Relaxed point defects in Cd2TeSe (P-4m2)

Each is one defect in a periodic cell, named by the atoms that it adds and removes. Nearby atoms may have rearranged, and its site needn't be the most stable one. Unless it was free, the lattice is the bulk crystal's, which may come from another functional.

C in place of one Te atom (CCd24Se12Te11, atomic moments summing to 1.2 μB), relaxed in r2SCAN+rVV10:
48
Lattice="-4.4699 -8.9399 -6.2841 4.4699 -8.9399 6.2841 -8.9399 4.4699 6.2841" pbc="T T T"
C -4.475 -8.941 -6.264
Cd -4.474 -7.192 -4.778
Se -2.302 -11.139 -3.187
Se -6.659 -6.752 -3.204
Se -2.296 -6.754 -3.187
Cd -2.174 -13.367 -1.681
Cd -6.724 -8.939 -1.674
Cd -6.821 -4.529 -1.7
Cd -2.293 -4.505 -1.697
Cd -2.234 -8.952 -1.645
Te -9.195 -4.476 -0.109
Te -4.427 -13.416 0.013
Te -4.489 -8.982 0.045
Te 0.02 -8.943 0.049
Te -4.564 -4.473 -0.005
Te 0.046 -13.587 0.084
Te -0.06 -4.294 0.056
Cd -0.005 -1.755 1.497
Cd -8.976 -2.278 1.633
Cd 0.055 -11.233 1.737
Cd -8.975 -6.653 1.662
Cd -4.463 -6.715 1.69
Cd 0.067 -6.64 1.716
Cd -4.459 -2.196 1.669
Cd -4.511 -11.22 1.757
Se -6.739 -6.704 3.134
Se -2.196 -6.693 3.14
Se -6.732 -2.223 3.104
Se -2.17 -2.184 3.07
Se -6.768 -11.224 3.21
Se -2.213 -11.195 3.162
Cd -6.687 -8.941 4.616
Cd -2.048 -8.938 4.613
Cd -6.695 -4.457 4.602
Cd -2.154 -4.416 4.557
Cd -6.79 0.006 4.594
Cd -7.24 -13.414 4.736
Cd 2.759 -8.929 4.747
Te -4.367 -8.962 6.229
Te 0.269 -8.914 6.244
Te -4.42 -4.449 6.236
Te -4.514 0.032 6.254
Cd -4.464 -6.722 7.904
Cd -4.457 -2.202 7.926
Cd -0.036 -6.715 8.006
Se -6.63 -6.667 9.477
Se -2.292 -6.656 9.46
Se -6.63 -2.257 9.483

C in place of one Te atom (CCd24Se12Te11, charge +2), loosely relaxed in r2SCAN+rVV10:
48
Lattice="-4.4699 -8.9399 -6.2841 4.4699 -8.9399 6.2841 -8.9399 4.4699 6.2841" pbc="T T T"
Se -6.829 -6.832 -3.151
Cd -6.638 -4.488 -1.874
Cd -6.763 -9.078 -1.652
Cd -2.291 -13.538 -1.599
Cd -2.339 -9.283 -1.626
Cd -2.265 -3.7 -1.25
Te -0.064 -8.808 -0.077
Te -8.809 -4.706 -0.138
Te -4.534 -8.972 0.032
Te -4.545 -4.503 0.002
Te 0.06 -4.132 0.088
C -12.291 -4.286 0.951
Cd -8.654 -2.388 1.367
Cd -0.419 -15.64 1.491
Cd -0.161 -11.092 1.57
Cd -0.084 -6.518 1.582
Cd -8.849 -6.836 1.723
Cd -4.4 -6.744 1.716
Cd -4.501 -2.26 1.725
Cd 0.155 -1.716 1.677
Cd -4.557 -11.191 1.758
Se -11.365 -3.334 2.254
Se -2.142 -2.207 2.997
Se -2.274 -11.113 3.15
Se -11.091 -6.944 3.151
Se -6.642 -6.703 3.161
Se -2.196 -6.695 3.167
Se -6.739 -2.195 3.174
Se -6.764 -11.254 3.27
Cd 1.701 -8.845 4.226
Cd -2.19 -4.394 4.524
Cd -6.645 -8.946 4.559
Cd -6.711 -4.464 4.608
Cd -6.753 0.098 4.551
Cd -2.225 -8.901 4.681
Cd -6.956 -13.123 5.15
Te -4.433 -4.483 6.209
Te -8.901 -8.966 6.267
Te -0.047 -4.455 6.328
Te -4.526 -0.074 6.261
Te -4.484 -8.909 6.35
Te 0.027 -8.876 6.403
Cd -4.409 -2.303 7.937
Cd -4.345 -6.626 7.992
Cd -0.24 -6.586 8.102
Se -6.766 -6.611 9.259
Se -6.728 -2.179 9.296
Se -2.356 -6.45 9.691

C in place of one Te atom (CCd24Se12Te11, charge -1, atomic moments summing to 0.6 μB), loosely relaxed in r2SCAN+rVV10:
48
Lattice="-4.4699 -8.9399 -6.2841 4.4699 -8.9399 6.2841 -8.9399 4.4699 6.2841" pbc="T T T"
Se -2.318 -11.128 -3.235
Se -6.643 -6.752 -3.248
Cd -2.201 -13.352 -1.731
Cd -6.73 -8.925 -1.699
Cd -2.221 -8.944 -1.698
Cd -6.716 -4.538 -1.734
Cd -2.225 -4.504 -1.734
Te -9.01 -4.476 -0.097
Te -4.438 -13.411 0.001
Te -4.479 -8.964 0.011
Te 0.002 -8.933 0.043
Te -4.486 -4.456 -0.018
Te -0.007 -13.581 0.063
Te -0.034 -4.284 0.062
Cd 0.014 -16.194 1.4
Cd -0.047 -1.663 1.391
Cd -4.52 -11.201 1.73
Cd 0.054 -11.239 1.717
Cd -8.962 -6.651 1.671
Cd -4.469 -6.701 1.673
Cd 0.065 -6.625 1.716
Cd -8.943 -2.284 1.653
Cd -4.471 -2.18 1.67
Se -2.224 -11.185 3.138
Se -2.217 -6.679 3.138
Se -11.228 -2.275 3.061
Se -6.714 -2.217 3.149
Se -2.181 -2.179 3.057
Se -6.729 -11.226 3.23
Se 2.264 -11.117 3.216
Se 2.264 -6.751 3.235
Se -6.718 -6.696 3.152
Cd -6.728 -8.948 4.619
Cd -2.175 -8.935 4.609
Cd -6.687 -4.457 4.631
Cd -2.182 -4.396 4.561
Cd -6.757 0.038 4.614
Cd -7.141 -13.364 4.941
Cd 2.671 -8.942 4.933
Te -4.441 -8.927 6.285
Te 0.095 -8.9 6.251
Te -4.419 -4.455 6.282
Te -4.487 0.003 6.295
Cd -4.455 -6.703 8.01
Cd -0.056 -6.713 8.02
Cd -4.469 -2.221 8.017
Se -2.26 -6.612 9.525
C -4.469 -4.464 12.47

C in place of one Te atom (CCd24Se12Te11, charge +1, atomic moments summing to 0.6 μB), loosely relaxed in r2SCAN+rVV10:
48
Lattice="-4.4699 -8.9399 -6.2841 4.4699 -8.9399 6.2841 -8.9399 4.4699 6.2841" pbc="T T T"
Se -6.826 -6.797 -3.196
Cd -6.601 -4.476 -1.907
Cd -2.288 -9.222 -1.703
Cd -6.753 -9.018 -1.68
Cd -2.257 -13.506 -1.569
Cd -2.236 -3.731 -1.251
Te -8.766 -4.71 -0.184
Te -0.051 -8.816 -0.061
Te -4.496 -8.972 -0.009
Te -4.531 -4.499 0.003
Te 0.019 -13.495 0.056
Te 0.083 -4.12 0.116
C -12.369 -4.174 0.962
Cd -0.485 -15.927 1.319
Cd -8.768 -2.462 1.426
Cd -0.151 -11.122 1.561
Cd -0.077 -6.519 1.592
Cd -4.577 -11.173 1.743
Cd -8.86 -6.797 1.699
Cd -4.414 -6.763 1.706
Cd -4.495 -2.256 1.734
Cd 0.197 -1.647 1.671
Se -11.337 -3.237 2.315
Se -2.137 -2.186 3
Se -2.277 -11.09 3.132
Se -11.08 -6.948 3.148
Se -6.65 -6.71 3.167
Se -2.204 -6.688 3.169
Se -6.755 -2.199 3.154
Se -6.76 -11.248 3.283
Cd 1.712 -8.845 4.229
Cd -2.195 -4.37 4.522
Cd -6.707 -8.942 4.599
Cd -6.705 -4.457 4.603
Cd -6.74 0.08 4.561
Cd -2.251 -8.902 4.69
Cd -6.944 -13.107 5.224
Te -4.433 -4.497 6.225
Te -0.053 -4.458 6.328
Te -4.504 -0.08 6.269
Te -4.503 -8.959 6.362
Te 0.019 -8.871 6.399
Cd -4.398 -2.304 7.95
Cd -4.335 -6.671 7.983
Cd -0.25 -6.582 8.126
Se -6.757 -6.616 9.269
Se -6.721 -2.166 9.317
Se -2.368 -6.463 9.701

C in place of one Te atom (CCd48Se24Te23, charge -2), relaxed in r2SCAN+rVV10:
96
Lattice="8.9399 0 -12.5682 4.4699 13.4098 -6.2841 8.9399 4.4699 12.5682" pbc="T T T"
Se 11.243 11.204 -15.809
Se 11.167 6.71 -15.695
Cd 11.172 9.015 -14.314
Cd 11.168 13.416 -14.333
Cd 15.642 13.409 -14.34
Te 13.403 8.942 -12.589
Te 8.954 8.951 -12.563
Te 8.961 13.414 -12.569
Te 13.408 13.409 -12.604
Te 8.93 4.381 -12.511
Cd 8.926 1.747 -11.3
Cd 8.921 6.67 -10.912
Cd 13.402 6.697 -10.906
Cd 13.393 11.186 -10.907
Cd 8.854 11.189 -10.842
Cd 17.956 15.662 -10.835
Se 11.083 2.205 -9.538
Se 11.168 6.694 -9.433
Se 11.156 11.164 -9.438
Se 15.634 11.175 -9.43
Se 15.654 15.644 -9.434
Se 6.677 11.254 -9.328
Cd 6.709 4.402 -8.029
Cd 11.163 4.39 -8.041
Cd 11.169 8.927 -7.963
Cd 15.65 8.941 -7.956
Cd 6.646 8.968 -7.966
Cd 11.11 13.407 -7.968
Cd 15.646 13.416 -7.958
Cd 6.205 13.406 -7.564
Te 8.835 13.409 -6.357
Te 4.491 4.46 -6.276
Te 8.941 4.463 -6.308
Te 13.383 4.461 -6.299
Te 13.412 8.913 -6.264
Te 8.926 8.951 -6.29
Te 13.379 13.408 -6.298
Te 17.881 13.418 -6.276
Te 4.458 9.033 -6.225
Cd 4.446 11.668 -5.015
Cd 4.392 2.223 -4.553
Cd 8.944 2.223 -4.619
Cd 4.451 6.742 -4.63
Cd 8.945 6.703 -4.621
Cd 8.895 11.226 -4.615
Cd 13.402 11.173 -4.6
Cd 17.873 11.178 -4.594
Cd 13.404 15.65 -4.604
Cd 17.906 15.703 -4.607
Cd 13.482 6.668 -4.547
Se 6.613 11.206 -3.255
Se 6.699 2.236 -3.158
Se 6.701 6.714 -3.156
Se 11.154 11.188 -3.154
Se 11.182 6.704 -3.15
Se 15.631 11.178 -3.126
Se 15.644 15.658 -3.148
Se 2.213 2.158 -3.045
Se 15.665 6.627 -3.045
Cd 6.673 9.015 -1.769
Cd 2.178 4.444 -1.684
Cd 6.7 4.476 -1.69
Cd 11.246 4.469 -1.668
Cd 11.172 8.948 -1.689
Cd 15.681 8.911 -1.679
Cd 11.162 13.418 -1.676
Cd 15.647 13.425 -1.666
Cd 16.139 4.477 -1.286
Te 13.515 4.483 -0.053
Te 4.462 4.456 -0.011
Te 8.962 4.475 -0.02
C 17.876 4.472 -0.002
Te 13.405 8.943 -0.004
Te 8.903 8.955 -0.032
Te 8.911 13.439 -0.004
Te 13.399 13.443 0.018
Cd 4.422 2.182 1.668
Cd 8.935 6.718 1.666
Cd 13.434 6.674 1.679
Cd 8.938 11.19 1.666
Cd 13.402 11.184 1.683
Cd 13.404 15.658 1.771
Se 15.715 6.684 3.04
Se 6.686 2.237 3.124
Se 6.701 6.702 3.141
Se 11.17 6.711 3.131
Se 11.16 11.181 3.153
Se 15.633 11.176 3.154
Se 11.193 15.73 3.244
Cd 6.707 4.458 4.616
Cd 11.175 4.48 4.62
Cd 11.188 8.939 4.617
Cd 11.211 13.446 4.605
Te 8.938 4.472 6.307
Te 8.945 8.915 6.306
Cd 8.941 6.695 8.054
